Relaxed structures from a DFT study of the reaction MoO2Br2* → MoOBr2* + O* on Mo(110) precovered with 5.3 Br per nm²

They can include metastable forms and reference structures, such as a clean host or a free molecule. Learned potentials proposed many of the starting structures, and made any amorphous part.

A slab (Br6Mo64), relaxed in rev-vdW-DF2 with the first 32 atoms held:
70
Lattice="10.9074 0 0 -3.6358 10.2836 0 0 0 22.5" pbc="T T F"
Mo 0 0 6
Mo 2.727 0 6
Mo 5.454 0 6
Mo 8.181 0 6
Mo -0.909 2.571 6
Mo 1.818 2.571 6
Mo 4.545 2.571 6
Mo 7.272 2.571 6
Mo -1.818 5.142 6
Mo 0.909 5.142 6
Mo 3.636 5.142 6
Mo 6.363 5.142 6
Mo -2.727 7.713 6
Mo 0 7.713 6
Mo 2.727 7.713 6
Mo 5.454 7.713 6
Mo 0.909 1.285 8.226
Mo 3.636 1.285 8.226
Mo 6.363 1.285 8.226
Mo 9.089 1.285 8.226
Mo 0 3.856 8.226
Mo 2.727 3.856 8.226
Mo 5.454 3.856 8.226
Mo 8.181 3.856 8.226
Mo -0.909 6.427 8.226
Mo 1.818 6.427 8.226
Mo 4.545 6.427 8.226
Mo 7.272 6.427 8.226
Mo -1.818 8.998 8.226
Mo 0.909 8.998 8.226
Mo 3.636 8.998 8.226
Mo 6.363 8.998 8.226
Mo 6.348 5.151 10.414
Mo 4.56 10.274 10.414
Mo 2.714 0.011 10.453
Mo 5.447 0.004 10.486
Mo 1.819 2.571 10.478
Mo 4.554 2.574 10.453
Mo 7.272 2.571 10.485
Mo 9.99 2.568 10.453
Mo -1.811 5.137 10.486
Mo 0.922 5.13 10.453
Mo 3.632 5.155 10.469
Mo -2.721 7.702 10.465
Mo 0.001 7.712 10.486
Mo 2.721 7.723 10.465
Mo 5.454 7.712 10.465
Mo 7.275 10.27 10.469
Mo 6.441 1.213 12.561
Mo 0.87 1.293 12.565
Mo 2.765 3.849 12.564
Mo 8.102 3.928 12.562
Mo -0.845 6.401 12.592
Mo 4.634 6.386 12.575
Mo 0.845 9.026 12.592
Mo 6.272 9.04 12.576
Mo 3.643 1.285 12.733
Mo 9.129 1.274 12.662
Mo -0.009 3.853 12.732
Mo 5.415 3.868 12.661
Mo 1.818 6.444 12.732
Mo 7.261 6.461 12.661
Mo -1.815 8.982 12.733
Mo 3.646 8.962 12.663
Br 5.325 2.192 14.745
Br 9.216 2.95 14.746
Br 1.999 0.521 14.779
Br 1.634 4.624 14.778
Br -2.14 7.119 14.77
Br 2.132 8.307 14.769
